Relaxed structures from a DFT study of interstitial O in amorphous In-Ga oxide (In:Ga = 1:5)

They can include metastable forms and reference structures, such as a clean host or a free molecule. Learned potentials proposed many of the starting structures, and made any amorphous part.

A periodic cell (Ga60In12O109), relaxed in r2SCAN:
181
Lattice="12.9808 0 0 0 12.9808 0 0 0 12.9808" pbc="T T T"
O 6.459 9.931 0.127
Ga 1.016 10.472 0.083
O 12.719 11.814 0.112
O 10.397 8.442 0.392
O 8.311 0.757 0.61
Ga 0.71 7.341 0.627
O 4.627 2.126 0.704
O 2.079 3.544 0.84
O 12.296 4.274 0.832
O 2.532 7.328 0.801
O 0.243 1.691 0.889
O 7.643 3.906 1.067
Ga 6.027 6.232 1.122
O 9.082 10.872 1.094
Ga 12.578 0.074 1.448
Ga 3.906 3.726 1.378
O 5.204 7.927 1.378
In 10.816 2.832 1.539
In 10.676 6.583 1.511
Ga 7.635 2.139 1.635
Ga 5.108 0.419 1.734
O 10.826 0.646 1.672
Ga 9.306 12.598 1.744
Ga 10.166 9.557 1.835
O 1.542 10.444 1.788
Ga 5.884 9.839 1.894
O 4.832 5.263 2.145
O 7.603 6.329 2.077
O 12.702 6.882 2.065
Ga 0.665 3.456 2.172
Ga 3.506 8.06 2.209
O 5.988 11.759 2.296
O 10.069 4.803 2.354
O 4.083 9.849 2.432
O 3.477 12.959 2.594
O 6.345 1.451 2.726
Ga 2.898 11.196 2.837
O 8.951 2.561 2.95
Ga 8.172 4.669 2.889
O 11.105 10.693 2.88
O 9.944 8.034 3.018
O 0.276 12.6 3.049
O 3.682 3.173 3.227
O 11.957 2.991 3.277
O 1.207 4.907 3.307
O 7.131 9.617 3.319
O 1.353 2.199 3.525
O 8.672 12.29 3.484
In 0.106 10.514 3.6
Ga 0.842 6.822 3.71
O 2.598 7.524 3.689
In 7.868 7.615 3.715
Ga 3 1.405 3.788
Ga 7.035 11.496 3.769
O 6.619 4.032 3.877
Ga 5.259 5.322 3.984
O 12.824 8.469 4.143
In 12.651 1.156 4.348
In 10.974 4.574 4.315
O 2.062 10.54 4.348
Ga 2.47 4.091 4.428
O 8.79 5.682 4.397
Ga 6.216 2.319 4.465
O 5.985 6.952 4.487
Ga 11.101 8.091 4.599
Ga 9.284 1.865 4.657
In 10.224 11.553 4.773
O 10.634 0.696 4.855
O 4.655 1.429 4.903
O 3.806 5.263 5.115
O 2.623 0.067 5.171
O 11.33 6.381 5.293
O 12.232 11.49 5.341
O 6.142 12.01 5.333
O 7.653 1.523 5.419
O 10.21 9.452 5.426
O 1.117 6.231 5.521
O 9.661 3.484 5.588
Ga 4.394 12.622 5.683
In 2.956 7.135 5.913
O 8.145 7.759 5.878
O 2.425 2.944 5.951
O 12.212 3.912 6.102
Ga 2.245 10.429 6.155
O 0.268 1.207 6.311
Ga 6.256 7.461 6.333
O 8.531 11.193 6.296
O 5.896 3.089 6.462
In 8.762 5.688 6.46
O 4.599 8.221 6.538
O 3.977 10.911 6.453
Ga 12.804 5.614 6.641
Ga 8.747 9.359 6.585
Ga 4.1 2.551 6.661
O 1.662 8.777 6.704
Ga 1.89 0.457 6.855
Ga 7.048 11.984 6.989
O 6.717 5.815 7.093
Ga 12.545 11.527 7.112
Ga 7.527 2.119 7.234
Ga 10.653 3.344 7.233
O 4.067 0.694 7.315
Ga 0.585 2.798 7.263
O 1.387 11.681 7.275
O 6.76 9 7.628
Ga 4.94 9.731 7.647
O 9.413 1.942 7.66
O 0.966 4.505 7.9
O 10.201 5.073 7.851
Ga 0.293 8.45 7.899
O 12.137 9.869 7.886
O 6.971 0.536 8.03
Ga 5.802 4.473 7.974
O 12.308 6.84 7.958
O 4.037 3.804 8.103
O 2.929 6.585 8.106
O 11.369 12.395 8.199
O 9.278 9.146 8.328
O 5.772 11.353 8.273
O 1.751 1.577 8.402
O 11.972 2.577 8.353
O 7.192 3.36 8.612
Ga 2.585 4.853 8.632
Ga 10.194 0.713 8.783
Ga 4.625 12.756 8.818
O 3.634 9.464 9.01
In 10.472 10.632 9.043
Ga 11.172 6.112 9.315
O 8.251 6.674 9.294
Ga 7.774 8.623 9.315
O 9.027 12.279 9.271
Ga 2.908 7.811 9.441
O 1.097 8.381 9.587
O 2.987 12.262 9.585
O 5.526 5.277 9.737
Ga 7.327 12.934 9.887
Ga 1.766 0.651 10.009
O 9.461 6.521 10.073
Ga 11.962 2.795 10.167
O 6.292 8.055 10.219
O 5.433 0.309 10.347
O 10.565 1.626 10.383
Ga 7.087 3.032 10.403
Ga 3.015 10.597 10.374
O 11.636 4.688 10.475
O 2.709 4.824 10.478
O 0.084 0.414 10.616
Ga 6.856 6.207 10.602
O 11.603 7.57 10.669
O 11.665 10.458 10.751
O 7.903 1.463 10.855
Ga 4.425 4.385 10.944
Ga 12.871 8.964 10.896
O 5.341 2.822 11.025
O 8.909 9.043 10.953
O 7.238 11.526 11.098
O 7.766 4.548 11.159
O 3.495 7.478 11.16
O 0.389 3.084 11.346
O 1.449 10.499 11.283
Ga 11.996 12.182 11.418
O 2.703 1.388 11.522
Ga 10.004 7.663 11.646
O 4.343 10.307 11.591
Ga 9.433 1.239 11.915
Ga 4.595 1.332 11.902
O 10.195 12.487 11.935
In 5.269 8.413 12.021
In 8.887 10.768 12.048
Ga 12.684 4.684 12.057
Ga 5.739 11.367 12.124
O 0.856 6.108 12.207
Ga 2.733 6.098 12.158
O 6.416 6.618 12.366
Ga 1.464 2.253 12.615
Ga 8.806 4.47 12.646
O 9.863 2.917 12.666
O 4.109 4.953 12.69
O 9.824 6.002 12.668
O 0.144 8.852 12.759
O 5.041 12.807 12.94

A periodic cell (Ga60In12O109), relaxed in HSE06:
181
Lattice="12.9808 0 0 0 12.9808 0 0 0 12.9808" pbc="T T T"
O 6.418 9.914 0.147
Ga 1.012 10.47 0.08
O 12.722 11.813 0.105
O 10.42 8.428 0.401
O 8.325 0.765 0.614
Ga 0.698 7.337 0.622
O 4.612 2.116 0.704
O 2.074 3.529 0.843
O 12.303 4.239 0.833
O 2.517 7.337 0.798
O 0.261 1.666 0.881
O 7.665 3.901 1.085
Ga 6.02 6.246 1.143
O 9.103 10.874 1.054
Ga 12.575 0.07 1.442
Ga 3.899 3.717 1.374
O 5.185 7.923 1.406
In 10.662 6.585 1.525
Ga 7.651 2.137 1.646
In 10.814 2.831 1.551
Ga 5.101 0.42 1.734
O 10.826 0.647 1.662
Ga 9.311 12.591 1.734
Ga 10.158 9.556 1.822
O 1.53 10.469 1.784
Ga 5.857 9.831 1.911
O 4.842 5.244 2.143
O 7.593 6.329 2.098
O 12.693 6.86 2.053
Ga 0.672 3.446 2.176
Ga 3.483 8.067 2.208
O 5.971 11.753 2.304
O 10.074 4.807 2.371
O 4.057 9.851 2.432
O 3.477 12.963 2.604
O 6.347 1.452 2.716
Ga 2.884 11.205 2.834
Ga 8.174 4.671 2.898
O 11.095 10.675 2.88
O 8.961 2.558 2.958
O 9.921 8.038 3.011
O 0.238 12.598 3.054
O 3.668 3.172 3.222
O 11.952 2.989 3.281
O 1.2 4.897 3.321
O 7.111 9.608 3.323
O 1.345 2.18 3.512
O 8.67 12.253 3.465
In 0.096 10.52 3.598
Ga 0.832 6.82 3.708
O 2.583 7.525 3.684
In 7.858 7.613 3.729
Ga 2.998 1.414 3.796
Ga 7.026 11.487 3.765
O 6.62 4.025 3.882
Ga 5.264 5.318 3.982
O 12.813 8.474 4.102
In 12.638 1.162 4.335
In 10.981 4.569 4.32
O 2.045 10.564 4.346
Ga 2.482 4.1 4.423
O 8.786 5.684 4.409
Ga 6.229 2.308 4.463
O 5.999 6.935 4.507
Ga 11.1 8.092 4.575
Ga 9.294 1.866 4.664
O 10.628 0.679 4.833
In 10.219 11.541 4.757
O 4.665 1.433 4.9
O 3.803 5.281 5.098
O 2.638 0.079 5.181
O 11.358 6.382 5.247
O 12.21 11.465 5.341
O 6.141 12.012 5.33
O 7.664 1.528 5.421
O 10.212 9.44 5.421
O 1.118 6.255 5.521
O 9.677 3.479 5.584
Ga 4.4 12.631 5.695
O 2.45 2.939 5.928
In 2.952 7.147 5.905
O 8.139 7.761 5.891
O 12.207 3.93 6.111
Ga 2.241 10.441 6.148
O 0.264 1.234 6.288
O 8.52 11.172 6.284
Ga 6.252 7.455 6.353
O 5.912 3.077 6.473
In 8.747 5.686 6.455
O 4.594 8.22 6.524
O 3.972 10.913 6.45
Ga 12.815 5.621 6.634
Ga 8.764 9.35 6.585
Ga 4.113 2.547 6.657
O 1.655 8.791 6.699
Ga 1.869 0.466 6.836
Ga 7.046 11.97 6.981
O 6.724 5.808 7.105
Ga 12.532 11.517 7.104
Ga 7.529 2.105 7.242
Ga 10.649 3.36 7.236
O 4.098 0.701 7.317
Ga 0.58 2.807 7.26
O 1.369 11.693 7.253
Ga 4.929 9.725 7.644
O 9.421 1.949 7.664
O 6.736 8.971 7.653
O 10.183 5.089 7.839
O 0.992 4.508 7.873
Ga 0.294 8.452 7.895
O 12.133 9.866 7.888
O 7.008 0.511 8.031
Ga 5.816 4.46 7.983
O 12.309 6.838 7.953
O 4.047 3.817 8.084
O 2.927 6.6 8.103
O 11.349 12.392 8.177
O 9.255 9.179 8.338
O 5.77 11.348 8.257
O 1.751 1.57 8.381
O 11.976 2.606 8.352
O 7.187 3.338 8.627
Ga 2.6 4.865 8.618
Ga 10.19 0.713 8.789
Ga 4.636 12.752 8.816
O 3.631 9.464 9.013
In 10.48 10.638 9.036
Ga 11.175 6.121 9.319
O 8.265 6.684 9.346
Ga 7.77 8.619 9.326
O 9.044 12.278 9.308
Ga 2.899 7.816 9.444
O 1.09 8.385 9.582
O 2.999 12.265 9.58
O 5.541 5.263 9.75
Ga 7.334 12.939 9.902
Ga 1.776 0.652 9.994
O 9.469 6.536 10.077
Ga 11.959 2.815 10.161
O 5.446 0.324 10.333
O 6.308 8.05 10.251
O 10.576 1.637 10.377
Ga 7.082 3.035 10.418
Ga 3.023 10.604 10.375
O 11.648 4.698 10.48
O 2.718 4.835 10.459
O 0.101 0.393 10.592
Ga 6.851 6.204 10.628
O 11.602 7.577 10.667
O 11.671 10.466 10.737
O 7.916 1.471 10.858
Ga 4.42 4.385 10.948
Ga 12.87 8.967 10.892
O 5.339 2.824 11.041
O 8.92 9.052 10.969
O 7.245 11.544 11.13
O 7.762 4.547 11.181
O 3.49 7.483 11.16
O 0.384 3.075 11.345
O 1.465 10.493 11.29
Ga 12.015 12.184 11.412
O 2.703 1.39 11.511
O 4.361 10.31 11.572
Ga 10.012 7.667 11.657
Ga 4.591 1.33 11.903
Ga 9.446 1.252 11.914
O 10.219 12.506 11.929
In 5.261 8.415 12.023
In 8.928 10.801 12.009
Ga 12.694 4.668 12.067
Ga 5.746 11.358 12.148
O 0.857 6.094 12.217
Ga 2.729 6.105 12.157
O 6.375 6.611 12.382
Ga 1.465 2.244 12.613
O 9.869 2.92 12.679
Ga 8.811 4.47 12.658
O 4.079 4.943 12.687
O 9.812 6.009 12.688
O 0.153 8.85 12.749
O 5.047 12.81 12.937

A periodic cell (Ga60In12O109, charge -1, net moment 1 μB), relaxed in r2SCAN:
181
Lattice="12.9808 0 0 0 12.9808 0 0 0 12.9808" pbc="T T T"
Ga 1.025 10.445 0.034
O 6.335 9.811 0.099
O 12.729 11.787 0.094
O 8.379 0.788 0.608
Ga 0.678 7.374 0.612
O 10.483 8.353 0.551
O 4.565 2.117 0.737
O 2.496 7.366 0.784
O 0.355 1.661 0.907
O 2.059 3.61 0.89
O 12.333 4.186 1.002
O 9.1 10.898 0.981
O 7.75 3.938 1.052
Ga 5.957 6.262 1.152
Ga 12.61 0.072 1.408
Ga 3.87 3.732 1.4
O 5.177 7.905 1.543
Ga 7.649 2.156 1.61
In 10.774 2.825 1.631
Ga 5.08 0.402 1.682
O 10.873 0.633 1.734
In 10.738 6.578 1.707
Ga 9.344 12.591 1.737
O 1.473 10.33 1.765
Ga 10.054 9.57 1.861
Ga 5.792 9.773 1.879
O 7.561 6.341 2.028
O 12.768 6.939 2.125
Ga 0.649 3.378 2.202
O 4.777 5.249 2.152
Ga 3.44 8.062 2.235
O 5.953 11.729 2.2
O 3.998 9.862 2.447
O 10.119 4.825 2.55
O 3.445 12.935 2.554
O 6.352 1.415 2.67
Ga 2.781 11.195 2.813
O 8.939 2.572 2.947
Ga 8.155 4.683 2.892
O 11.02 10.703 2.895
O 0.346 12.539 2.985
O 9.827 8.065 3.063
O 11.963 2.835 3.341
O 3.625 3.205 3.258
O 7.077 9.624 3.284
O 8.642 12.26 3.437
O 0.985 4.854 3.502
O 1.362 2.177 3.598
In 0.009 10.468 3.57
O 2.552 7.508 3.742
In 7.728 7.626 3.696
Ga 6.983 11.517 3.696
Ga 3.016 1.377 3.755
O 6.542 3.975 3.8
Ga 0.792 6.858 3.806
Ga 5.164 5.227 3.979
O 12.699 8.449 4.244
O 1.954 10.514 4.321
In 12.669 0.998 4.366
Ga 6.235 2.275 4.435
In 11.325 4.534 4.362
O 8.459 5.745 4.377
Ga 2.372 4.021 4.478
O 5.813 6.913 4.457
Ga 9.337 1.945 4.662
Ga 10.953 8.101 4.655
O 4.651 1.418 4.846
In 10.153 11.604 4.828
O 10.626 0.715 4.856
O 2.63 0.043 5.142
O 3.715 5.228 5.143
O 11.007 6.381 5.322
O 12.221 11.581 5.288
O 6.175 12.076 5.287
O 7.699 1.571 5.38
O 10.081 9.483 5.431
O 9.795 3.562 5.531
O 1.03 6.318 5.648
Ga 4.419 12.623 5.636
O 2.405 2.93 6.041
In 2.958 7.13 5.967
O 8.031 7.77 5.955
Ga 2.199 10.454 6.116
O 12.313 3.973 6.207
Ga 6.225 7.25 6.244
O 0.285 1.164 6.337
In 8.939 5.76 6.327
O 3.967 10.864 6.293
O 5.904 3.041 6.448
O 8.738 11.401 6.436
Ga 8.57 9.477 6.542
Ga 4.119 2.596 6.68
O 1.667 8.798 6.719
Ga 1.964 0.487 6.85
O 4.689 8.059 6.788
Ga 12.951 5.58 6.93
O 6.73 9.801 6.954
Ga 6.979 11.717 7.002
O 6.843 5.74 7.118
Ga 12.57 11.664 7.057
Ga 7.511 1.985 7.221
Ga 10.64 3.347 7.24
O 4.043 0.715 7.272
Ga 0.603 2.76 7.317
O 1.414 11.712 7.269
O 9.416 1.924 7.612
Ga 4.902 9.799 7.555
O 12.111 9.95 7.746
Ga 0.205 8.484 7.83
O 10.128 5.035 7.874
O 7.025 0.368 7.999
Ga 5.923 4.439 8.03
O 12.186 6.884 7.989
O 4.119 3.864 8.118
O 1.016 4.447 8.067
O 2.771 6.593 8.132
O 11.406 12.492 8.184
O 9.184 9.25 8.29
O 1.778 1.607 8.41
O 11.964 2.579 8.352
O 5.553 11.385 8.407
O 7.141 3.161 8.641
Ga 2.666 4.848 8.71
Ga 10.203 0.766 8.812
Ga 4.588 12.867 8.846
O 3.538 9.486 8.931
In 10.478 10.719 8.89
Ga 10.826 6.165 9.323
Ga 2.762 7.881 9.412
O 9.119 12.302 9.459
O 0.95 8.445 9.565
Ga 8.299 8.458 9.639
O 2.974 12.36 9.616
O 8.98 6.711 9.658
O 5.825 5.29 9.787
Ga 7.303 12.939 9.874
Ga 1.771 0.732 10.041
O 6.639 7.933 10.128
Ga 11.907 2.949 10.152
O 5.44 0.57 10.283
Ga 3.029 10.655 10.31
O 10.531 1.756 10.352
Ga 7.112 2.955 10.45
O 11.481 4.773 10.403
O 2.874 4.856 10.525
O 0.093 0.524 10.635
Ga 7.342 6.108 10.637
O 11.334 7.589 10.628
O 11.667 10.527 10.649
Ga 12.66 8.905 10.843
O 7.927 1.397 10.907
O 8.057 4.372 11.068
Ga 4.647 4.606 11.051
O 3.434 7.501 11.1
O 9.122 9.17 11.135
O 7.205 11.562 11.12
O 5.438 2.972 11.24
O 1.522 10.641 11.293
O 0.222 3.263 11.434
O 4.45 10.289 11.389
Ga 12.094 12.206 11.383
O 2.683 1.563 11.498
In 5.325 8.383 11.741
Ga 9.497 1.348 11.918
Ga 4.575 1.424 11.891
Ga 9.943 7.613 11.909
In 9.036 11.045 11.896
O 10.355 12.648 11.991
Ga 2.639 6.096 12.122
Ga 12.319 4.822 12.191
O 0.748 6.095 12.235
Ga 5.739 11.327 12.176
O 6.077 6.428 12.288
O 8.378 6.565 12.285
Ga 1.403 2.414 12.578
O 9.96 2.974 12.711
Ga 8.945 4.616 12.655
O 10.584 5.734 12.725
O 0.118 8.848 12.652
O 4.035 5.022 12.758
O 4.992 12.818 12.867

A periodic cell (Ga60In12O109, charge -1, net moment 1 μB), relaxed in HSE06:
181
Lattice="12.9808 0 0 0 12.9808 0 0 0 12.9808" pbc="T T T"
Ga 1.023 10.445 0.034
O 6.287 9.808 0.104
O 12.743 11.798 0.081
O 10.513 8.342 0.543
O 8.385 0.768 0.618
Ga 0.683 7.368 0.609
O 4.561 2.109 0.731
O 2.497 7.38 0.78
O 0.327 1.652 0.902
O 2.052 3.582 0.894
O 12.325 4.183 0.997
O 9.113 10.882 0.984
O 7.779 3.908 1.074
Ga 5.942 6.289 1.132
Ga 12.609 0.062 1.413
Ga 3.866 3.729 1.376
Ga 7.678 2.133 1.635
In 10.796 2.804 1.643
O 5.173 7.903 1.617
Ga 5.075 0.403 1.688
O 10.871 0.619 1.73
In 10.738 6.566 1.688
Ga 9.349 12.573 1.748
O 1.458 10.374 1.766
Ga 10.074 9.555 1.852
Ga 5.774 9.77 1.89
O 7.531 6.329 2.044
O 4.798 5.227 2.126
O 12.762 6.917 2.108
Ga 0.658 3.409 2.211
Ga 3.427 8.077 2.238
O 5.945 11.728 2.214
O 3.974 9.878 2.427
O 10.106 4.825 2.533
O 3.446 12.947 2.569
O 6.354 1.415 2.669
Ga 2.773 11.212 2.813
Ga 8.142 4.693 2.888
O 11.024 10.688 2.891
O 8.968 2.544 2.958
O 9.819 8.053 3.039
O 0.309 12.55 3.008
O 3.629 3.203 3.246
O 7.059 9.616 3.292
O 11.963 2.877 3.357
O 8.641 12.23 3.439
O 1.033 4.869 3.483
O 1.357 2.179 3.579
In 0.001 10.478 3.581
O 2.536 7.53 3.74
In 7.721 7.62 3.69
Ga 6.977 11.504 3.702
Ga 3.015 1.395 3.764
O 6.55 3.97 3.809
Ga 0.788 6.858 3.793
Ga 5.172 5.228 3.951
O 12.682 8.448 4.205
O 1.942 10.541 4.319
In 12.661 1.038 4.353
Ga 6.247 2.269 4.435
In 11.246 4.54 4.374
O 8.48 5.745 4.375
Ga 2.401 4.038 4.466
O 5.836 6.893 4.459
Ga 10.942 8.102 4.631
Ga 9.338 1.929 4.678
O 10.631 0.703 4.844
In 10.149 11.594 4.828
O 4.661 1.431 4.857
O 2.643 0.063 5.149
O 3.724 5.256 5.115
O 10.998 6.389 5.312
O 12.195 11.542 5.303
O 6.17 12.071 5.292
O 7.7 1.566 5.39
O 10.057 9.471 5.41
O 9.772 3.551 5.551
O 1.023 6.336 5.635
Ga 4.422 12.638 5.65
In 2.948 7.141 5.949
O 2.436 2.936 6.014
O 8.018 7.768 5.957
Ga 2.193 10.465 6.111
O 12.277 3.993 6.208
Ga 6.215 7.242 6.24
O 0.286 1.201 6.312
In 8.919 5.777 6.329
O 3.957 10.874 6.288
O 8.733 11.39 6.428
O 5.925 3.035 6.473
Ga 8.567 9.472 6.545
Ga 4.136 2.596 6.675
O 1.656 8.81 6.707
Ga 1.947 0.503 6.835
O 4.683 8.071 6.753
Ga 12.95 5.585 6.907
O 6.733 9.803 6.968
Ga 6.982 11.718 7.002
O 6.841 5.748 7.135
Ga 12.553 11.635 7.062
Ga 7.506 1.987 7.235
O 1.394 11.727 7.245
O 4.048 0.726 7.281
Ga 0.584 2.77 7.316
Ga 10.622 3.371 7.258
Ga 4.899 9.806 7.533
O 9.414 1.933 7.627
Ga 0.207 8.477 7.827
O 12.105 9.936 7.766
O 10.099 5.064 7.88
O 7.039 0.364 8.01
Ga 5.936 4.44 8.048
O 1.035 4.453 8.022
O 12.197 6.873 7.987
O 4.131 3.88 8.102
O 2.784 6.602 8.11
O 11.383 12.477 8.172
O 9.193 9.242 8.292
O 1.762 1.607 8.397
O 11.959 2.612 8.357
O 5.545 11.394 8.384
O 7.152 3.168 8.663
Ga 2.675 4.859 8.683
Ga 10.187 0.752 8.809
Ga 4.584 12.865 8.846
O 3.545 9.484 8.918
In 10.477 10.711 8.907
Ga 10.849 6.163 9.337
Ga 2.773 7.879 9.395
O 0.966 8.438 9.548
O 9.113 12.292 9.463
Ga 8.327 8.443 9.644
O 2.966 12.359 9.61
O 5.83 5.277 9.818
O 9.023 6.715 9.781
Ga 7.3 12.946 9.887
Ga 1.768 0.735 10.03
O 6.666 7.932 10.115
Ga 11.902 2.936 10.16
O 5.435 0.547 10.291
Ga 3.03 10.653 10.293
O 10.535 1.735 10.351
O 11.495 4.765 10.41
Ga 7.106 2.971 10.469
O 2.869 4.873 10.495
O 0.094 0.502 10.615
O 11.382 7.6 10.625
O 11.695 10.529 10.633
Ga 7.308 6.125 10.709
Ga 12.707 8.926 10.838
O 7.93 1.411 10.909
Ga 4.62 4.583 11.044
O 8.02 4.392 11.134
O 3.439 7.505 11.085
O 9.142 9.189 11.131
O 7.205 11.581 11.149
O 5.417 2.952 11.221
O 4.471 10.298 11.342
O 1.539 10.592 11.293
O 0.218 3.243 11.436
Ga 12.091 12.204 11.38
O 2.669 1.551 11.499
In 5.327 8.4 11.694
Ga 9.498 1.323 11.919
Ga 4.561 1.413 11.897
Ga 9.989 7.64 11.88
In 9.015 11.044 11.915
O 10.349 12.625 11.981
Ga 2.652 6.101 12.113
Ga 12.341 4.807 12.189
O 0.761 6.083 12.243
Ga 5.725 11.33 12.181
O 6.133 6.536 12.295
O 8.44 6.576 12.381
Ga 1.391 2.393 12.591
O 9.977 2.933 12.725
Ga 8.969 4.552 12.687
O 4.02 5.007 12.741
O 10.55 5.72 12.709
O 0.131 8.845 12.653
O 4.973 12.81 12.877

A periodic cell (Ga60In12O109, charge -1, net moment 1 μB), relaxed in HSE06:
181
Lattice="12.9808 0 0 0 12.9808 0 0 0 12.9808" pbc="T T T"
Ga 1.032 10.421 0.044
O 6.385 9.867 0.083
O 12.748 11.768 0.098
O 10.582 8.358 0.545
O 8.369 0.722 0.608
Ga 0.633 7.346 0.62
O 4.535 2.122 0.759
O 2.442 7.353 0.777
O 0.222 1.642 0.885
O 1.983 3.515 0.944
O 12.27 4.201 0.994
O 9.112 10.86 1
O 7.787 3.859 1.068
Ga 5.913 6.217 1.068
O 5.128 7.912 1.306
Ga 12.593 0.027 1.43
Ga 3.804 3.733 1.396
Ga 7.676 2.084 1.644
Ga 5.057 0.416 1.676
In 10.807 2.747 1.657
In 10.693 6.54 1.68
O 10.857 0.574 1.76
Ga 5.799 9.797 1.843
O 1.5 10.355 1.767
Ga 9.331 12.553 1.762
Ga 10.111 9.554 1.85
O 7.502 6.312 1.984
O 4.768 5.252 2.142
O 12.723 6.888 2.123
Ga 0.621 3.394 2.244
Ga 3.429 8.042 2.177
O 5.931 11.731 2.208
O 4.019 9.818 2.433
O 10.087 4.799 2.555
O 3.45 12.923 2.58
O 6.346 1.397 2.679
Ga 2.817 11.172 2.817
O 8.982 2.492 2.943
Ga 8.132 4.684 2.875
O 11.049 10.681 2.899
O 9.81 8.05 3.017
O 0.319 12.531 3.016
O 3.606 3.207 3.262
O 7.037 9.6 3.26
O 11.971 2.866 3.362
O 8.63 12.202 3.445
O 1.006 4.856 3.511
O 1.346 2.146 3.585
In 7.718 7.615 3.649
In 0.027 10.472 3.598
O 2.552 7.506 3.703
Ga 6.957 11.498 3.705
Ga 3.006 1.381 3.773
O 6.542 3.959 3.783
Ga 0.794 6.853 3.79
Ga 5.176 5.229 3.95
O 12.691 8.441 4.203
O 1.975 10.518 4.323
In 12.678 1.008 4.378
Ga 6.247 2.265 4.447
In 11.285 4.547 4.376
O 8.43 5.751 4.356
O 5.812 6.923 4.404
Ga 2.401 4.045 4.486
Ga 10.942 8.108 4.614
Ga 9.356 1.926 4.677
O 10.644 0.692 4.844
In 10.16 11.59 4.825
O 4.651 1.427 4.858
O 3.734 5.258 5.122
O 2.63 0.053 5.165
O 10.957 6.398 5.288
O 12.211 11.532 5.32
O 6.152 12.06 5.293
O 7.716 1.564 5.379
O 10.066 9.476 5.396
O 9.8 3.553 5.532
O 1.039 6.34 5.641
Ga 4.412 12.638 5.663
In 2.963 7.149 5.946
O 8.007 7.797 5.91
O 2.435 2.943 6.028
Ga 2.197 10.462 6.122
O 12.31 4.01 6.217
Ga 6.213 7.257 6.193
O 0.29 1.209 6.334
In 8.93 5.797 6.304
O 3.954 10.882 6.316
O 5.944 3.019 6.449
O 8.705 11.395 6.379
Ga 8.565 9.488 6.526
Ga 4.147 2.595 6.673
O 4.693 8.092 6.73
O 1.66 8.805 6.707
Ga 1.934 0.482 6.858
Ga 0.035 5.57 6.946
O 6.734 9.815 7.014
Ga 6.977 11.729 7.01
O 6.84 5.751 7.064
Ga 12.537 11.58 7.091
Ga 7.523 2.001 7.221
Ga 10.642 3.379 7.249
O 4.036 0.729 7.286
Ga 0.621 2.774 7.334
O 1.383 11.708 7.264
O 9.438 1.931 7.603
Ga 4.906 9.819 7.555
Ga 0.214 8.457 7.831
O 12.087 9.895 7.791
O 10.098 5.061 7.866
O 7.039 0.385 7.991
Ga 5.967 4.463 8.041
O 12.21 6.85 7.993
O 4.172 3.881 8.079
O 1.095 4.449 8.059
O 2.829 6.603 8.105
O 11.375 12.438 8.195
O 9.176 9.267 8.266
O 1.767 1.585 8.422
O 11.982 2.643 8.358
O 5.538 11.426 8.407
O 7.186 3.185 8.652
Ga 2.749 4.863 8.71
Ga 10.179 0.731 8.785
O 3.584 9.475 8.949
Ga 4.569 12.892 8.864
In 10.464 10.682 8.99
Ga 10.824 6.168 9.331
Ga 2.815 7.86 9.411
O 1.003 8.401 9.535
O 9.086 12.31 9.454
Ga 8.305 8.488 9.63
O 8.995 6.754 9.665
O 2.978 12.346 9.66
O 5.922 5.3 9.772
Ga 7.284 0.03 9.867
Ga 1.778 0.732 10.062
Ga 11.893 2.932 10.159
O 5.422 0.673 10.261
O 10.548 1.707 10.329
O 6.696 8.002 10.284
Ga 3.041 10.629 10.323
O 11.446 4.762 10.443
Ga 7.11 3.043 10.467
O 3.004 4.952 10.502
O 11.415 7.614 10.614
O 11.779 10.532 10.618
O 0.114 0.503 10.677
Ga 7.36 6.174 10.709
Ga 12.788 8.947 10.83
O 7.929 1.462 10.903
O 9.256 9.338 11.002
O 3.413 7.523 11.132
O 7.141 11.632 11.106
O 8.073 4.45 11.162
Ga 4.775 4.788 11.194
O 5.47 3.071 11.309
O 1.521 10.524 11.285
O 0.219 3.244 11.427
Ga 12.095 12.19 11.398
O 2.667 1.568 11.523
O 4.41 10.262 11.464
Ga 10.053 7.806 11.847
Ga 9.503 1.279 11.883
Ga 4.573 1.505 11.9
In 5.28 8.348 11.863
In 8.896 11.084 11.958
O 10.335 12.586 11.974
Ga 2.595 6.077 12.103
Ga 12.324 4.779 12.187
O 0.707 6.075 12.235
O 5.951 6.273 12.184
Ga 5.69 11.35 12.168
O 8.469 6.895 12.282
Ga 1.349 2.361 12.606
O 10.022 2.847 12.723
Ga 9.01 4.412 12.705
O 10.377 5.704 12.737
O 0.129 8.832 12.662
O 3.86 4.939 12.825
O 4.988 12.858 12.853
